Relaxed structures: Ccce AuSn4(010) on Imma BaAg2(011)

2 cells of AuSn4(010) on 3 of BaAg2(011), with [001] along [11-1]; the film is strained by +4.8% and −3.8% in the plane and +0.2% along its normal. The learned potential PET-MAD placed the film on the substrate, for up to three pairs of terminations. DFT then relaxed up to 6 Å on each side of the interface, with the rest of the substrate held and the rest of the film rigid, and the same atoms of each slab alone.

The interface (24 Ag, 8 Au, 12 Ba and 32 Sn atoms), relaxed in r2SCAN+rVV10:
76
Lattice="2.4748 5.7813 0 -12.3739 5.7813 0 0 0 34.56" pbc="T T F"
Ba 0.002 2.184 6.665
Ba -7.422 7.965 6.665
Ba -2.473 7.965 6.665
Ag -9.895 5.672 7.101
Ag -4.946 5.672 7.101
Ag 0.004 5.672 7.101
Ag -7.42 4.563 7.717
Ag -2.47 4.563 7.717
Ag -9.895 10.345 7.717
Ag -2.471 2.035 9.025
Ag -9.896 7.817 9.025
Ag -4.946 7.817 9.025
Ag 0.003 0.983 10.004
Ag -7.421 6.764 10.004
Ag -2.472 6.764 10.004
Ba -4.952 4.423 10.123
Ba -0.002 4.423 10.123
Ba -7.427 10.204 10.123
Ba -2.46 1.947 12.439
Ba -9.892 7.718 12.503
Ba -4.988 7.692 12.454
Ag -7.436 5.371 12.576
Ag -2.464 5.423 12.604
Ag -9.9 11.205 12.6
Ag -4.928 4.334 13.608
Ag 0.031 4.357 13.591
Ag -7.457 10.11 13.607
Ag -7.393 7.466 14.834
Ag -2.532 7.469 14.772
Ag 0.041 1.737 14.852
Ag -9.829 6.428 15.649
Ag 0 6.479 15.604
Ag -4.932 6.344 15.747
Ba -7.464 4.025 15.831
Ba -2.364 4.057 15.92
Ba -9.938 9.978 16.044
Sn -2.004 7.559 17.613
Au -11.508 7.308 17.673
Au -5.13 4.343 18.174
Sn -6.278 6.824 18.293
Sn -1.671 0.963 18.562
Sn -10.18 4.931 18.651
Sn -0.059 3.894 18.8
Sn -8.968 7.915 18.8
Sn -2.722 5.193 19.103
Sn -7.589 3.58 19.151
Sn -1.462 7.327 21.293
Sn -6.407 7.251 21.44
Sn -0.556 1.063 21.514
Sn -0.203 4.462 21.647
Sn -9.902 7.687 21.636
Sn -7.67 10.124 21.558
Sn -6.58 3.921 21.795
Sn -3.743 4.822 21.774
Au -3.921 7.264 23.135
Au -10.108 10.155 23.135
Au -2.067 2.931 23.159
Au -8.254 5.822 23.159
Sn 0.399 2.898 24.699
Sn -4.526 2.974 24.693
Sn -2.286 5.396 24.667
Sn -5.788 5.788 24.699
Sn -10.713 5.865 24.693
Sn 0.634 6.256 24.665
Sn -8.473 8.287 24.667
Sn -5.552 9.146 24.665
Sn -0.796 0.714 27.48
Sn -6.983 3.604 27.48
Sn -3.351 5.126 27.477
Sn -9.538 8.017 27.477
Sn -4.343 2.454 27.576
Sn 0.199 3.384 27.588
Sn -10.53 5.345 27.576
Sn -5.988 6.274 27.588
Au -0.836 5.808 27.901
Au -7.023 8.699 27.901

The strained slab of Ccce AuSn4(010) alone (8 Au and 32 Sn atoms), relaxed in r2SCAN+rVV10:
40
Lattice="2.4748 5.7813 0 -12.3739 5.7813 0 0 0 23.04" pbc="T T F"
Au -5.171 4.354 6.758
Au -11.358 7.244 6.759
Sn -4.13 1.93 7.066
Sn -0.023 3.886 7.075
Sn -10.317 4.821 7.067
Sn -6.209 6.777 7.075
Sn -1.497 0.775 7.201
Sn -7.684 3.666 7.201
Sn -2.658 5.043 7.195
Sn -8.845 7.935 7.195
Sn -0.443 1.042 10.005
Sn -6.63 3.932 10.005
Sn -0.204 4.405 9.957
Sn -3.694 4.804 10.003
Sn -1.46 7.223 9.952
Sn -6.391 7.296 9.957
Sn -9.882 7.695 10.003
Sn -7.647 10.114 9.951
Au -2.073 2.918 11.54
Au -8.26 5.809 11.54
Au -3.927 7.252 11.515
Au -10.114 10.143 11.515
Sn -2.292 5.384 13.048
Sn 0.629 6.243 13.046
Sn -8.479 8.274 13.048
Sn -5.558 9.134 13.046
Sn 0.393 2.885 13.08
Sn -4.532 2.962 13.073
Sn -5.794 5.776 13.08
Sn -10.719 5.853 13.073
Sn -0.802 0.702 15.861
Sn -6.989 3.592 15.861
Sn -3.357 5.114 15.857
Sn -9.544 8.005 15.857
Sn -4.349 2.442 15.957
Sn 0.193 3.372 15.968
Sn -10.535 5.333 15.957
Sn -5.994 6.262 15.968
Au -0.842 5.796 16.282
Au -7.029 8.687 16.282
